Relaxed structures from a DFT study of the reaction Sn (second layer) + Si (top layer) → Sn (top layer) + Si (second layer) (direct exchange between the top two layers; the two bonded atoms swap places directly, with no adatom or vacancy to help) on Cl-covered Si(001)-2×1, strained by −1.5% in its plane

They can include metastable forms and reference structures, such as a clean host or a free molecule. Learned potentials proposed many of the starting structures, and made any amorphous part.

A slab (Cl16H32Si111Sn), relaxed in r2SCAN+rVV10 with the first 64 atoms held:
160
Lattice="15.1441 0 0 0 15.1441 0 0 0 25" pbc="T T F"
H 1.893 0.771 6
H 5.679 0.771 6
H 9.465 0.771 6
H 13.251 0.771 6
H 1.893 3.015 6
H 5.679 3.015 6
H 9.465 3.015 6
H 13.251 3.015 6
H 1.893 4.557 6
H 5.679 4.557 6
H 9.465 4.557 6
H 13.251 4.557 6
H 1.893 6.801 6
H 5.679 6.801 6
H 9.465 6.801 6
H 13.251 6.801 6
H 1.893 8.343 6
H 5.679 8.343 6
H 9.465 8.343 6
H 13.251 8.343 6
H 1.893 10.587 6
H 5.679 10.587 6
H 9.465 10.587 6
H 13.251 10.587 6
H 1.893 12.129 6
H 5.679 12.129 6
H 9.465 12.129 6
H 13.251 12.129 6
H 1.893 14.373 6
H 5.679 14.373 6
H 9.465 14.373 6
H 13.251 14.373 6
Si 1.893 1.893 6.98
Si 5.679 1.893 6.98
Si 9.465 1.893 6.98
Si 13.251 1.893 6.98
Si 1.893 5.679 6.98
Si 5.679 5.679 6.98
Si 9.465 5.679 6.98
Si 13.251 5.679 6.98
Si 1.893 9.465 6.98
Si 5.679 9.465 6.98
Si 9.465 9.465 6.98
Si 13.251 9.465 6.98
Si 1.893 13.251 6.98
Si 5.679 13.251 6.98
Si 9.465 13.251 6.98
Si 13.251 13.251 6.98
Si 0 1.893 8.354
Si 3.786 1.893 8.354
Si 7.572 1.893 8.354
Si 11.358 1.893 8.354
Si 0 5.679 8.354
Si 3.786 5.679 8.354
Si 7.572 5.679 8.354
Si 11.358 5.679 8.354
Si 0 9.465 8.354
Si 3.786 9.465 8.354
Si 7.572 9.465 8.354
Si 11.358 9.465 8.354
Si 0 13.251 8.354
Si 3.786 13.251 8.354
Si 7.572 13.251 8.354
Si 11.358 13.251 8.354
Si 3.814 0 9.724
Si 7.543 0 9.725
Si 11.391 0 9.723
Si 15.116 0 9.725
Si 3.811 3.783 9.721
Si 7.55 3.787 9.728
Si 11.387 3.787 9.728
Si 15.116 3.785 9.723
Si 3.816 7.572 9.728
Si 7.544 7.572 9.728
Si 11.381 7.572 9.734
Si 15.111 7.572 9.726
Si 3.811 11.361 9.721
Si 7.55 11.357 9.728
Si 11.387 11.357 9.728
Si 15.116 11.36 9.723
Si 1.893 0 11.028
Si 9.469 0 11.023
Si 1.891 3.785 11.027
Si 9.471 3.796 11.041
Si 1.89 7.572 11.027
Si 9.457 7.572 11.044
Si 9.471 11.348 11.041
Si 1.891 11.359 11.026
Si 5.677 0 11.166
Si 13.253 0 11.168
Si 5.675 3.775 11.154
Si 13.256 3.783 11.165
Si 5.683 7.572 11.172
Si 13.249 7.572 11.173
Si 5.675 11.369 11.154
Si 13.256 11.361 11.165
Si 1.893 1.893 12.369
Si 9.469 1.891 12.367
Si 1.886 5.678 12.367
Si 9.459 5.686 12.399
Si 1.886 9.466 12.367
Si 9.459 9.457 12.399
Si 1.893 13.251 12.369
Si 9.469 13.253 12.367
Si 5.676 1.89 12.574
Si 13.254 1.892 12.575
Si 5.665 5.66 12.558
Si 13.257 5.672 12.575
Si 5.665 9.484 12.558
Si 13.257 9.472 12.575
Si 5.676 13.254 12.574
Si 13.254 13.252 12.575
Si 7.654 1.865 13.845
Si 7.616 5.579 13.845
Si 3.702 5.67 13.841
Si 3.702 9.475 13.841
Si 7.616 9.565 13.845
Si 7.654 13.28 13.845
Si 0.083 1.893 13.854
Si 3.704 1.893 13.854
Si 11.281 1.891 13.852
Si 0.083 5.682 13.862
Si 11.293 5.674 13.865
Si 0.083 9.462 13.862
Si 11.294 9.47 13.865
Si 0.083 13.251 13.853
Si 3.704 13.251 13.854
Si 11.281 13.254 13.852
Si 0.69 0 15.088
Si 3.098 0 15.088
Si 8.268 0 15.088
Si 10.674 0 15.088
Si 8.261 3.729 15.086
Si 0.688 3.785 15.09
Si 3.096 3.785 15.088
Si 10.669 3.778 15.09
Si 0.721 7.572 15.093
Si 3.126 7.572 15.065
Si 0.688 11.359 15.089
Si 3.096 11.359 15.089
Si 8.261 11.415 15.086
Si 10.669 11.366 15.091
Si 10.866 7.572 15.158
Sn 8.253 7.572 15.314
Cl 3.807 0.001 17.018
Cl 7.551 -0.001 17.015
Cl 11.384 0 17.018
Cl 15.126 -0.001 17.018
Cl 3.81 3.793 17.016
Cl 7.549 3.769 17.013
Cl 11.361 3.784 17.027
Cl 15.116 3.783 17.017
Cl 3.876 7.573 16.977
Cl 11.767 7.572 17.002
Cl 3.808 11.353 17.017
Cl 7.549 11.372 17.013
Cl 11.36 11.361 17.027
Cl 15.116 11.36 17.017
Cl 0.125 7.572 17.06
Cl 7.517 7.569 17.532

A slab (Cl16H32Si111Sn), relaxed in r2SCAN+rVV10 with the first 64 atoms held:
160
Lattice="15.1441 0 0 0 15.1441 0 0 0 25" pbc="T T F"
H 1.893 0.771 6
H 5.679 0.771 6
H 9.465 0.771 6
H 13.251 0.771 6
H 1.893 3.015 6
H 5.679 3.015 6
H 9.465 3.015 6
H 13.251 3.015 6
H 1.893 4.557 6
H 5.679 4.557 6
H 9.465 4.557 6
H 13.251 4.557 6
H 1.893 6.801 6
H 5.679 6.801 6
H 9.465 6.801 6
H 13.251 6.801 6
H 1.893 8.343 6
H 5.679 8.343 6
H 9.465 8.343 6
H 13.251 8.343 6
H 1.893 10.587 6
H 5.679 10.587 6
H 9.465 10.587 6
H 13.251 10.587 6
H 1.893 12.129 6
H 5.679 12.129 6
H 9.465 12.129 6
H 13.251 12.129 6
H 1.893 14.373 6
H 5.679 14.373 6
H 9.465 14.373 6
H 13.251 14.373 6
Si 1.893 1.893 6.98
Si 5.679 1.893 6.98
Si 9.465 1.893 6.98
Si 13.251 1.893 6.98
Si 1.893 5.679 6.98
Si 5.679 5.679 6.98
Si 9.465 5.679 6.98
Si 13.251 5.679 6.98
Si 1.893 9.465 6.98
Si 5.679 9.465 6.98
Si 9.465 9.465 6.98
Si 13.251 9.465 6.98
Si 1.893 13.251 6.98
Si 5.679 13.251 6.98
Si 9.465 13.251 6.98
Si 13.251 13.251 6.98
Si 0 1.893 8.354
Si 3.786 1.893 8.354
Si 7.572 1.893 8.354
Si 11.358 1.893 8.354
Si 0 5.679 8.354
Si 3.786 5.679 8.354
Si 7.572 5.679 8.354
Si 11.358 5.679 8.354
Si 0 9.465 8.354
Si 3.786 9.465 8.354
Si 7.572 9.465 8.354
Si 11.358 9.465 8.354
Si 0 13.251 8.354
Si 3.786 13.251 8.354
Si 7.572 13.251 8.354
Si 11.358 13.251 8.354
Si 7.55 0.001 9.728
Si 11.387 0.001 9.728
Si 15.116 -0.001 9.723
Si 3.816 3.786 9.728
Si 7.544 3.786 9.727
Si 11.381 3.786 9.733
Si 15.111 3.786 9.726
Si 3.811 7.575 9.721
Si 7.55 7.571 9.728
Si 11.387 7.571 9.728
Si 15.116 7.574 9.723
Si 3.814 11.358 9.724
Si 7.543 11.358 9.726
Si 11.391 11.358 9.723
Si 15.116 11.358 9.725
Si 3.811 15.141 9.721
Si 1.891 -0.001 11.026
Si 9.471 0.01 11.041
Si 1.89 3.786 11.027
Si 9.457 3.786 11.044
Si 1.891 7.573 11.027
Si 9.471 7.562 11.041
Si 1.893 11.358 11.028
Si 9.469 11.358 11.023
Si 5.683 3.786 11.172
Si 13.249 3.786 11.173
Si 5.675 7.583 11.154
Si 13.256 7.575 11.165
Si 5.677 11.358 11.166
Si 13.253 11.358 11.168
Si 5.675 15.133 11.154
Si 13.256 15.141 11.165
Si 1.886 1.892 12.367
Si 9.459 1.901 12.399
Si 1.886 5.68 12.367
Si 9.459 5.671 12.399
Si 1.893 9.465 12.369
Si 9.469 9.467 12.367
Si 9.469 13.249 12.367
Si 1.894 13.251 12.369
Si 5.665 1.874 12.558
Si 13.257 1.886 12.575
Si 5.665 5.698 12.558
Si 13.257 5.686 12.575
Si 5.676 9.468 12.574
Si 13.254 9.466 12.575
Si 5.676 13.248 12.574
Si 13.254 13.25 12.575
Si 7.616 1.793 13.845
Si 3.702 1.883 13.841
Si 3.702 5.689 13.841
Si 7.616 5.779 13.845
Si 7.654 9.493 13.845
Si 7.654 13.222 13.845
Si 0.083 1.895 13.862
Si 11.294 1.888 13.865
Si 0.083 5.676 13.862
Si 11.294 5.684 13.864
Si 0.083 9.465 13.854
Si 3.704 9.465 13.854
Si 11.281 9.468 13.852
Si 11.281 13.249 13.852
Si 0.083 13.251 13.853
Si 3.704 13.251 13.854
Si 3.096 -0.001 15.089
Si 0.721 3.786 15.093
Si 3.126 3.786 15.065
Si 0.688 7.573 15.09
Si 3.096 7.573 15.089
Si 8.261 7.628 15.086
Si 10.669 7.58 15.091
Si 0.69 11.358 15.088
Si 3.098 11.358 15.088
Si 8.267 11.358 15.088
Si 10.673 11.358 15.088
Si 0.688 15.142 15.089
Si 8.261 15.087 15.086
Si 10.668 15.136 15.091
Si 10.867 3.786 15.158
Sn 8.253 3.786 15.315
Cl 3.808 0.007 17.017
Cl 3.876 3.786 16.977
Cl 11.769 3.787 17.001
Cl 3.81 7.566 17.016
Cl 7.549 7.588 17.013
Cl 11.36 7.576 17.027
Cl 15.115 7.574 17.017
Cl 3.807 11.359 17.018
Cl 7.551 11.358 17.015
Cl 11.384 11.359 17.018
Cl 15.126 11.358 17.018
Cl 7.548 15.128 17.013
Cl 11.36 15.142 17.027
Cl 15.115 15.14 17.017
Cl 0.126 3.785 17.061
Cl 7.519 3.787 17.532

A slab (Cl16H32Si111Sn), relaxed in r2SCAN+rVV10 with the first 64 atoms held:
160
Lattice="15.1441 0 0 0 15.1441 0 0 0 25" pbc="T T F"
H 1.893 0.771 6
H 5.679 0.771 6
H 9.465 0.771 6
H 13.251 0.771 6
H 1.893 3.015 6
H 5.679 3.015 6
H 9.465 3.015 6
H 13.251 3.015 6
H 1.893 4.557 6
H 5.679 4.557 6
H 9.465 4.557 6
H 13.251 4.557 6
H 1.893 6.801 6
H 5.679 6.801 6
H 9.465 6.801 6
H 13.251 6.801 6
H 1.893 8.343 6
H 5.679 8.343 6
H 9.465 8.343 6
H 13.251 8.343 6
H 1.893 10.587 6
H 5.679 10.587 6
H 9.465 10.587 6
H 13.251 10.587 6
H 1.893 12.129 6
H 5.679 12.129 6
H 9.465 12.129 6
H 13.251 12.129 6
H 1.893 14.373 6
H 5.679 14.373 6
H 9.465 14.373 6
H 13.251 14.373 6
Si 1.893 1.893 6.98
Si 5.679 1.893 6.98
Si 9.465 1.893 6.98
Si 13.251 1.893 6.98
Si 1.893 5.679 6.98
Si 5.679 5.679 6.98
Si 9.465 5.679 6.98
Si 13.251 5.679 6.98
Si 1.893 9.465 6.98
Si 5.679 9.465 6.98
Si 9.465 9.465 6.98
Si 13.251 9.465 6.98
Si 1.893 13.251 6.98
Si 5.679 13.251 6.98
Si 9.465 13.251 6.98
Si 13.251 13.251 6.98
Si 0 1.893 8.354
Si 3.786 1.893 8.354
Si 7.572 1.893 8.354
Si 11.358 1.893 8.354
Si 0 5.679 8.354
Si 3.786 5.679 8.354
Si 7.572 5.679 8.354
Si 11.358 5.679 8.354
Si 0 9.465 8.354
Si 3.786 9.465 8.354
Si 7.572 9.465 8.354
Si 11.358 9.465 8.354
Si 0 13.251 8.354
Si 3.786 13.251 8.354
Si 7.572 13.251 8.354
Si 11.358 13.251 8.354
Si 3.823 0.002 9.729
Si 7.55 0.001 9.728
Si 11.392 0.002 9.725
Si 15.122 -0.001 9.723
Si 3.803 3.78 9.72
Si 7.545 3.787 9.729
Si 11.384 3.783 9.728
Si 15.104 3.785 9.724
Si 3.802 7.578 9.72
Si 7.545 7.571 9.729
Si 11.384 7.575 9.728
Si 15.104 7.574 9.724
Si 3.823 11.355 9.729
Si 7.55 11.357 9.728
Si 11.392 11.356 9.725
Si 15.122 11.359 9.723
Si 1.899 -0.001 11.027
Si 9.473 0.008 11.032
Si 1.879 3.783 11.023
Si 9.467 3.785 11.037
Si 1.879 7.576 11.023
Si 9.467 7.572 11.037
Si 9.473 11.349 11.032
Si 1.899 11.359 11.028
Si 5.689 0.006 11.176
Si 5.666 3.767 11.153
Si 13.245 3.79 11.177
Si 5.666 7.591 11.153
Si 13.245 7.568 11.178
Si 5.689 11.352 11.176
Si 13.261 11.361 11.163
Si 13.261 15.142 11.163
Si 1.895 1.893 12.367
Si 9.475 1.897 12.388
Si 1.824 5.68 12.356
Si 9.494 5.679 12.366
Si 1.895 9.465 12.368
Si 9.475 9.46 12.388
Si 1.903 13.251 12.37
Si 9.481 13.251 12.36
Si 5.542 5.679 12.5
Si 5.696 1.897 12.597
Si 13.266 1.887 12.57
Si 13.234 5.679 12.6
Si 5.696 9.461 12.597
Si 13.265 9.471 12.57
Si 5.683 13.251 12.573
Si 13.263 13.251 12.571
Si 3.708 1.891 13.848
Si 3.628 5.679 13.813
Si 3.709 9.468 13.848
Si 7.665 13.251 13.829
Si 11.291 13.251 13.847
Si 0.088 1.892 13.858
Si 7.675 1.861 13.889
Si 11.303 1.882 13.855
Si 0.055 5.679 13.88
Si 11.264 5.679 13.877
Si 0.087 9.466 13.858
Si 7.675 9.497 13.889
Si 11.303 9.476 13.854
Si 0.09 13.251 13.852
Si 3.713 13.251 13.858
Sn 7.546 5.68 14.045
Si 3.103 0.002 15.089
Si 0.695 3.782 15.1
Si 3.1 3.786 15.07
Si 10.734 3.758 15.122
Si 0.695 7.576 15.1
Si 3.1 7.572 15.07
Si 10.735 7.601 15.122
Si 0.695 11.36 15.089
Si 3.103 11.357 15.089
Si 8.277 11.397 15.083
Si 10.683 11.367 15.087
Si 0.695 15.142 15.089
Si 8.277 15.105 15.083
Si 10.683 15.136 15.088
Si 8.344 3.615 15.275
Si 8.345 7.743 15.276
Cl 3.812 0.012 17.02
Cl 0.038 3.773 17.048
Cl 3.883 3.813 16.973
Cl 11.549 3.779 17.01
Cl 3.883 7.546 16.974
Cl 0.039 7.584 17.049
Cl 11.551 7.58 17.01
Cl 3.81 11.348 17.021
Cl 7.555 11.425 17.008
Cl 11.385 11.364 17.021
Cl 15.127 11.362 17.018
Cl 7.555 15.076 17.009
Cl 11.386 15.139 17.02
Cl 15.128 15.139 17.019
Cl 7.75 3.53 17.241
Cl 7.752 7.826 17.242
